Relaxed structures: amorphous In52Al35Ga8Zn5 oxide

A learned potential made each cell by melting and quenching, and DFT then relaxed it at 0 K.

A cell of the glass, with its volume free (Al14Ga3In21O59Zn2), relaxed in r2SCAN+rVV10:
99
Lattice="10.7703 0 0 0 10.7703 0 0 0 10.7703" pbc="T T T"
In 4.139 0.193 0.087
Al 9.261 1.197 0.16
Zn 3.269 3.226 0.163
O 2.581 9.225 0.2
In 5.742 5.532 0.362
O 5.082 2.02 0.543
O 0.094 7.492 0.493
In 9.122 4.539 0.75
O 5.511 9.577 0.913
In 1.399 0.071 1.122
O 4.364 6.76 1.182
O 9.096 2.605 1.261
In 9.555 9.03 1.406
O 8.528 0.146 1.49
O 0.226 4.794 1.638
Al 0.556 6.494 1.835
O 2.729 3.827 1.891
In 3.778 8.631 2.036
O 3.33 0.057 2.108
O 7.998 5.745 2.112
O 5.553 4.137 2.22
Al 5.215 2.372 2.341
O 0.725 1.573 2.528
Zn 6.709 10.056 2.487
Ga 1.063 3.387 2.608
O 2.046 7.044 2.559
O 0.566 9.716 2.68
O 6.448 1.256 2.846
In 3.642 5.538 2.751
O 8.056 8.639 2.844
In 8.418 1.747 3.018
O 10.326 7.257 3.093
Al 8.581 7.025 3.206
O 5.234 9.434 3.653
O 4.17 2.213 3.812
Al 1.09 8.25 3.849
In 6.731 4.905 3.869
O 5.189 6.394 3.903
Al 0.545 0.327 3.966
O 2.814 8.856 4.142
In 3.767 0.147 4.22
O 0.513 4.049 4.305
O 9.767 1.082 4.473
O 8.144 3.337 4.451
O 2.954 4.925 4.654
O 8.035 6.368 4.733
O 1.881 0.971 4.981
Ga 4.025 3.499 5.149
In 4.552 7.989 5.058
O 0.268 9.553 5.057
O 1.144 7.009 5.207
Al 1.355 5.283 5.312
O 5.797 3.838 5.5
In 9.855 3.468 5.709
In 8.975 10.411 5.721
O 7.134 0.695 5.76
Al 7.735 7.308 6.145
Ga 6.939 2.556 6.209
O 8.974 8.465 6.346
O 4.139 10.217 6.295
Al 1.79 1.814 6.5
O 6.093 7.96 6.456
O 3.012 3.093 6.623
In 0.389 8.21 6.69
O 0.44 4.987 6.835
O 4.391 5.96 6.986
O 0.212 2.307 7.093
O 8.468 2.978 7.221
In 5.927 10.761 7.336
O 7.535 6.184 7.507
O 9.638 0.171 7.617
Al 5.79 6.651 7.682
O 5.822 2.077 7.756
Al 3.126 10.138 7.768
O 2.164 0.839 7.946
O 2.022 8.817 7.881
Al 9.441 1.837 8.221
In 3.451 4.644 8.168
O 7.201 9.6 8.436
Al 0.695 4.891 8.614
O 10.331 7.786 8.568
O 1.969 6.065 8.946
O 4.492 10.171 8.936
In 9.197 9.524 9.011
O 1.831 3.564 9.089
Al 1.38 1.87 9.182
In 8.675 6.447 9.201
O 5.695 6.896 9.404
O 8.09 1.481 9.573
In 6.406 2.759 9.642
O 10.015 4.96 9.578
O 10.488 1.952 9.69
In 1.513 7.898 9.747
O 4.64 4.147 9.827
In 6.225 8.759 10.01
O 7.392 4.636 10.249
O 8.248 8.112 10.461
O 2.375 1.43 10.578
O 10.364 10.38 10.637

A cell of the glass, with its volume free (Al14Ga3In21O59Zn2), relaxed in r2SCAN+rVV10:
99
Lattice="10.7121 0 0 0 10.7121 0 0 0 10.7121" pbc="T T T"
In 9.219 0.162 0.051
O 2.109 0.393 0.134
O 7.811 8.116 0.299
O 3.435 5.57 0.549
O 5.031 8.896 0.557
O 10.483 9.296 0.569
Al 6.691 9.437 0.601
O 5.712 3.805 0.71
O 2.175 8.24 0.746
O 2.893 2.923 0.806
O 5.601 1.22 1.172
O 10.407 1.488 1.162
Al 4.523 2.607 1.35
O 10.607 6.779 1.419
In 4.205 7.199 1.504
O 0.849 4.258 1.626
O 8.443 4.729 1.601
In 8.513 6.793 1.728
O 7.687 10.355 1.789
Al 0.679 8.341 1.881
In 1.191 0.342 2.048
O 6.361 6.48 1.96
In 9.593 3.115 2.156
Ga 6.693 4.427 2.237
Al 2.352 3.434 2.458
Al 0.918 5.803 2.624
Al 6.769 0.931 2.682
O 7.427 2.597 2.731
O 4.092 2.903 3.035
O 10.707 9.561 3.044
O 1.572 7.39 3.16
O 2.686 10.128 3.282
O 1.72 1.994 3.376
O 4.299 7.577 3.532
O 2.313 4.815 3.621
O 5.463 0.318 3.67
O 5.907 4.867 3.845
O 8.578 7.259 3.836
O 10.592 5.337 3.942
O 9.891 2.1 3.975
In 8.908 9.479 4.01
In 6.221 6.962 4.145
Ga 2.773 8.452 4.112
In 3.624 1.097 4.167
O 7.716 0.462 4.426
Al 0.671 1.97 4.826
In 4.252 4.474 4.91
Al 9.347 6.011 5.029
In 8.172 2.454 5.109
O 8.433 4.505 5.13
O 6.722 8.761 5.109
Al 1.202 5.042 5.176
Al 6.154 10.432 5.237
O 1.096 0.58 5.816
O 3.661 2.663 5.838
O 0.866 3.406 5.793
O 4.38 0.091 5.897
O 2.656 8.391 5.947
O 9.49 9.322 6.023
O 2.713 5.306 6.142
O 5.607 6.063 6.104
O 6.428 3.024 6.158
O 0.204 6.131 6.276
O 8.493 6.536 6.576
Zn 7.994 8.371 6.667
In 7.294 4.766 6.916
O 6.67 0.195 6.979
In 10.122 0.2 7.046
In 2.702 10.19 7.038
O 9.252 2.06 7.078
In 5.118 1.763 7.152
In 2.202 3.164 7.335
In 2.276 6.891 7.463
Ga 5.421 6.963 7.675
Al 9.945 6.093 7.803
O 6.616 8.335 8.083
O 2.37 1.244 8.174
O 9.107 4.571 8.247
Al 6.176 10.003 8.393
O 1.883 8.849 8.535
Al 9.548 2.916 8.627
O 4.464 10.233 8.594
O 3.969 6.953 8.707
O 9.433 7.55 8.719
O 2.994 4.292 8.793
O 6.458 5.704 8.767
O 5.375 2.831 8.888
O 0.828 6.072 8.946
O 10.538 0.25 9.062
O 0.556 2.909 9.242
Zn 7.69 7.117 9.409
Al 1.253 1.238 9.557
In 4.74 4.844 9.726
In 0.427 8.027 9.823
O 7.059 10.507 9.869
O 8.615 2.192 9.97
In 3.301 9.504 10.174
In 6.638 2.047 10.255
In 1.667 4.535 10.357

A cell of the glass, with its volume free (Al14Ga3In21O59Zn2), relaxed in r2SCAN+rVV10:
99
Lattice="10.9747 0 0 0 10.9747 0 0 0 10.9747" pbc="T T T"
O 8.182 4.701 0.279
O 7.708 8.878 0.386
O 2.541 4.583 0.613
In 9.808 2.975 0.715
O 3.443 1.508 0.923
O 3.762 9.783 0.898
In 0.947 5.955 1.068
O 7.919 1.977 1.217
O 10.123 7.094 1.221
O 2.523 7.338 1.192
Al 7.026 3.548 1.258
In 1.732 0.613 1.693
In 3.758 3.391 1.674
Ga 8.895 5.72 1.817
O 0.145 1.938 1.949
O 10.541 4.604 1.911
O 6.25 10.65 2.124
O 5.643 3.564 2.365
O 7.381 6.7 2.387
Al 4.615 10.114 2.42
O 8.948 10.505 2.406
Al 7.635 0.722 2.461
In 7.661 8.745 2.465
O 7.988 4.234 2.742
Al 3.356 7.243 2.736
O 0.844 10.14 2.82
O 4.064 5.676 3.155
O 4.589 8.459 3.283
O 2.691 3.072 3.445
O 3.449 0.034 3.462
In 6.2 5.279 3.481
Al 10.244 10.092 3.527
In 0.541 3.21 3.607
O 2.051 7.554 3.819
O 9.643 8.48 3.923
O 7.664 1.255 4.086
Zn 2.195 9.6 4.103
Zn 8.251 3.043 4.319
O 6.882 9.102 4.374
O 1.016 5.121 4.671
In 3.065 4.797 4.819
O 9.961 3.567 4.908
Al 5.513 8.183 4.886
In 3.169 1.507 5.045
O 1.103 1.748 5.15
O 10.028 10.957 5.081
O 5.89 6.46 5.178
In 8 10.511 5.377
O 8.93 6.03 5.45
Al 1.708 7.337 5.512
Al 9.509 7.699 5.454
O 6.912 3.63 5.601
Al 10.502 5.085 5.688
O 3.87 3.28 5.927
O 1.839 9.05 5.88
Al 10.797 1.151 6.181
O 0.077 7.076 6.179
O 2.936 6.345 6.316
In 7.237 5.415 6.532
O 4.962 8.607 6.516
O 6.712 0.436 6.596
O 8.63 8.735 6.551
O 3.566 0.304 6.677
O 9.59 2.074 7.141
In 7.364 2.254 7.218
O 10.708 4.803 7.451
O 0.581 0.381 7.596
Al 4.27 3.497 7.615
In 4.574 6.834 7.569
In 2.148 10.017 7.635
In 5.235 10.47 7.652
O 5.374 4.89 7.794
O 5.356 2.247 8.151
Al 9.836 3.482 8.214
O 8.158 4.145 8.18
O 6.88 6.776 8.211
Ga 7.95 8.3 8.198
In 0.193 6.789 8.323
O 2.937 3.716 8.674
O 6.816 9.586 8.76
O 1.351 8.484 8.937
O 9.41 7.597 9.109
O 3.718 9.983 9.151
O 7.645 1.63 9.367
In 0.105 0.784 9.524
In 6.887 5.106 9.543
O 3.8 6.632 9.505
O 10.468 2.792 9.741
Al 5.996 2.1 9.761
Ga 2.69 5.068 9.791
O 0.983 5.832 9.943
O 9.64 10.577 10.338
O 5.402 0.613 10.395
In 2.908 8.351 10.383
In 7.444 10.731 10.377
O 1.765 0.112 10.571
Al 3.696 0.163 10.669
O 5.923 3.592 10.708
In 9.724 8.614 10.899

A cell of the glass, with its volume free (Al14Ga4In20O59Zn2), relaxed in r2SCAN+rVV10:
99
Lattice="10.7561 0 0 0 10.7561 0 0 0 10.7561" pbc="T T T"
O 1.601 1.977 0.036
In 8.054 3.522 0.133
In 8.154 7.239 0.075
O 3.89 9.731 0.189
In 10.585 0.85 0.328
In 5.388 0.764 0.368
O 0.703 4.643 0.402
Al 4.728 4.96 0.462
O 6.311 8.135 0.665
In 2.126 6.106 0.77
O 1.17 9.756 0.915
O 6.221 4.298 1.012
O 4.178 6.603 0.989
O 3.287 4.21 1.076
Al 2.624 2.636 1.331
O 3.877 1.39 1.857
In 10.143 5.151 1.914
O 8.421 6.248 1.885
Al 5.246 7.623 1.989
O 8.844 8.746 1.969
In 2.967 10.258 2.043
O 6.597 0.656 2.115
O 8.741 3.51 2.1
O 9.997 0.815 2.27
O 0.843 6.787 2.341
In 0.112 8.819 2.563
O 1.649 2.668 2.778
O 4.366 8.879 2.844
In 6.987 4.703 2.919
O 6.305 6.769 3.093
Al 7.947 7.611 3.163
In 8.322 10.637 3.151
In 5.406 1.494 3.547
In 10.06 2.488 3.551
O 1.84 9.638 3.64
O 10.476 4.547 3.894
O 5.64 3.46 3.987
O 7.222 9.071 4.06
Zn 1.148 5.86 4.21
O 10.045 9.723 4.317
Al 2.28 2.536 4.388
O 2.958 6.42 4.399
O 9.164 7.053 4.361
In 3.378 8.404 4.604
O 3.548 1.378 4.72
O 8.594 1.485 4.709
O 7.949 4.657 4.773
O 0.803 1.921 5.158
Al 9.332 5.577 5.341
O 5.81 0.343 5.383
O 2.484 3.947 5.404
In 0.844 10.547 5.453
Zn 9.359 8.508 5.64
Al 6.45 9.442 5.603
Al 3.387 5.402 5.773
In 6.422 4.001 5.952
O 0.277 5.666 6.007
O 4.912 8.677 6.127
Al 4.518 1.234 6.219
O 5.074 5.579 6.194
O 2.268 9.213 6.2
Al 8.927 1.568 6.486
In 0.737 3.618 6.694
O 7.712 8.827 6.696
O 4.95 2.772 6.836
O 10.23 0.409 6.92
O 9.422 3.282 6.86
O 8.618 6.089 7.046
O 10.693 8.316 7.073
O 2.744 6.091 7.29
Ga 3.659 9.431 7.342
O 7.644 1.083 7.536
O 3.667 0.495 7.565
O 7.137 4.043 7.947
In 0.817 6.651 7.906
Al 7.918 7.523 7.856
Al 8.837 4.642 8.149
In 4.688 6.398 8.076
O 1.589 2.781 8.411
In 10.226 9.748 8.446
O 10.727 4.789 8.528
In 5.514 3.064 8.797
O 6.393 7.391 8.774
O 3.883 8.369 8.829
Ga 2.556 1.322 9.04
O 1.522 10.424 9.07
Al 7.633 0.613 9.172
O 9.015 8.038 9.161
O 4.668 4.886 9.478
O 6.254 10.329 9.57
Al 0.548 3.525 9.754
O 4.124 1.912 9.876
O 8.483 5.287 9.875
O 1.538 7.381 9.921
Ga 5.458 8.725 9.878
O 9.127 10.728 9.887
O 6.906 1.98 10.114
O 9.826 2.632 10.119
Ga 2.27 9.077 10.134

A cell of the glass, with its volume free (Al14Ga3In21O59Zn2), relaxed in r2SCAN+rVV10:
99
Lattice="10.8032 0 0 0 10.8032 0 0 0 10.8032" pbc="T T T"
O 7.657 8.749 0.147
In 3.678 9.495 0.316
O 5.577 10.557 0.313
Al 1.525 4.399 0.523
Al 5.302 4.257 0.583
O 6.651 3.009 1.004
O 4.658 7.745 1.016
O 0.456 8.168 0.956
Ga 10.217 6.693 1.105
In 5.165 1.553 1.166
O 10.634 0.652 1.493
O 1.795 2.981 1.494
O 0.294 5.158 1.607
In 6.633 7.553 1.59
Zn 8.186 4.607 1.702
O 2.664 10.099 1.944
O 6.284 5.451 1.96
O 8.64 6.586 2.01
O 4.28 3.969 2.148
In 0.616 9.72 2.383
In 0.091 2.371 2.637
Ga 2.998 2.755 2.93
O 8.981 3.257 2.895
O 4.317 1.328 2.973
O 2.334 6.17 2.981
Al 5.3 4.843 3.296
Al 0.855 5.386 3.331
O 6.996 8.498 3.39
O 9.564 9.414 3.39
O 1.779 1.543 3.81
In 3.201 10.316 3.919
O 7.123 1.318 3.974
In 8.924 7.501 3.997
Al 7.803 2.935 4.139
O 0.872 3.822 4.081
O 6.178 3.683 4.248
Al 3.146 6.955 4.246
O 4.102 8.406 4.155
O 10.512 6.259 4.295
O 1.337 9.486 4.335
In 7.996 10.355 4.274
O 4.655 5.902 4.573
In 5.175 1.79 4.892
O 3.446 3.229 4.921
In 5.869 7.794 5.121
O 7.575 6.417 5.17
Al 1.666 2.773 5.311
O 4.086 0.178 5.615
O 8.335 3.396 5.741
O 2.201 6.844 5.717
O 6.873 9.529 5.821
In 0.334 10.197 5.966
O 0.798 1.456 6.206
O 9.944 8.369 6.164
O 9.063 0.214 6.28
In 4.602 4.535 6.325
Al 7.958 5.077 6.28
In 0.208 6.507 6.343
O 5.924 1.633 6.837
O 1.22 3.809 6.896
O 5.026 8.228 7.116
O 6.465 4.93 7.177
O 9.396 5.489 7.225
In 5.314 10.335 7.205
In 7.942 1.865 7.262
In 8.357 9.185 7.284
In 3.02 7.779 7.402
O 1.814 9.608 7.497
Al 0.38 2.404 7.643
O 3.772 3.243 7.771
O 3.957 5.914 7.814
O 9.567 2.643 8.3
O 1.193 6.686 8.25
Zn 5.971 6.415 8.362
O 7.632 7.508 8.418
In 2.396 4.708 8.526
O 7.042 10.353 8.539
Al 2.266 0.087 8.655
O 4 0.469 8.712
Ga 4.935 2.23 8.741
O 0.985 1.289 8.864
O 6.784 2.445 9.066
In 9.732 4.706 9.093
O 9.822 9.281 9.264
O 3.252 7.97 9.646
O 0.803 4.053 9.745
Al 8.653 7.957 9.739
In 0.941 8.196 9.655
O 9.74 6.632 10.117
O 5.451 5.647 10.239
O 1.736 10.097 10.176
In 10.461 0.388 10.262
Al 7.145 10.346 10.294
Al 7.779 2.538 10.492
O 4.429 2.858 10.503
O 8.344 0.844 10.64
Al 4.017 6.645 10.586
O 8.777 3.947 10.742
O 2.795 5.416 10.709

A cell of the glass, with its volume free (Al14Ga3In21O59Zn2), relaxed in r2SCAN+rVV10:
99
Lattice="10.7955 0 0 0 10.7955 0 0 0 10.7955" pbc="T T T"
In 6.84 5.775 0.08
O 5.458 1.397 0.271
O 8.165 7.599 0.282
O 3.77 9.674 0.308
O 10.419 9.783 0.405
In 1.716 9.882 0.575
Al 0.928 2.818 0.888
O 5.307 4.369 1.046
O 10.18 1.911 1.226
O 8.505 5.234 1.338
O 7.49 2.613 1.42
O 2.614 2.844 1.429
O 0.075 6.879 1.351
Al 9.108 6.874 1.542
O 5.812 6.959 1.454
O 6.439 9.605 1.579
In 3.93 6.343 1.777
In 7.382 0.596 2.002
In 9.197 3.512 2.226
O 2.442 10.778 2.273
In 4.429 10.057 2.363
O 0.402 3.955 2.453
In 5.994 3.281 2.779
O 3.531 8.13 2.874
O 2.611 5.427 2.976
In 0.703 5.958 3.107
In 6.582 7.909 3.08
O 8.544 7.235 3.236
O 5.643 1.163 3.256
In 2.453 3.384 3.491
O 8.188 0.201 3.822
Al 1.754 10.785 3.837
O 7.934 3.788 3.924
O 4.477 3.878 3.988
O 0.417 9.686 4.108
O 1.382 1.658 4.198
O 5.508 9.304 4.188
Zn 9.852 0.209 4.636
O 6.131 6.27 4.576
O 10.673 6.713 4.847
In 8.233 5.875 4.93
O 2.988 10.185 4.925
In 3.788 8.204 4.984
In 6.47 0.202 5.101
Al 4.777 5.21 5.111
O 1.388 4.153 5.312
Al 0.068 8.463 5.352
O 3.426 6.259 5.503
Zn 8.366 2.846 5.628
O 10.116 1.746 5.869
Ga 1.096 2.452 5.984
O 9.612 9.477 6.14
O 2.934 1.943 6.271
Al 3.244 0.223 6.418
O 7.56 1.328 6.533
O 5.151 4.292 6.547
In 1.517 5.862 6.483
O 1.337 8.065 6.489
O 6.804 9.208 6.527
O 8.271 4.538 6.554
O 4.968 0.368 6.752
O 8.605 6.983 6.856
Al 8.344 8.675 7.05
O 3.999 8.651 7.178
Al 5.432 9.597 7.49
In 9.25 0.752 7.565
In 4.307 2.689 7.627
O 2.183 10.409 7.686
O 10.726 4.897 7.814
O 0.966 2.344 7.944
In 6.612 4.8 7.873
Al 2.322 8.508 7.929
Al 9.304 5.922 8.114
O 2.478 6.598 8.262
O 8.595 9.278 8.684
Al 1.6 0.907 8.799
O 6.072 2.975 8.793
Al 10.725 3.454 8.845
O 10.647 0.024 8.861
O 3.502 4.074 9.037
O 10.233 7.084 9.147
O 3.423 1.347 9.187
O 9.347 2.303 9.22
O 8.14 5.17 9.236
Al 3.757 5.807 9.21
O 5.495 6.121 9.178
O 5.787 9.923 9.159
Ga 10.357 8.938 9.467
O 1.499 8.664 9.568
Ga 4.538 0.148 10.074
In 7.36 2.233 10.131
In 0.981 6.22 10.245
O 0.581 4.046 10.381
In 7.309 9.288 10.426
O 1.167 1.202 10.539
Al 10.096 0.736 10.633
O 8.247 0.398 10.753
In 4.064 3.037 10.765
O 2.979 6.168 10.77
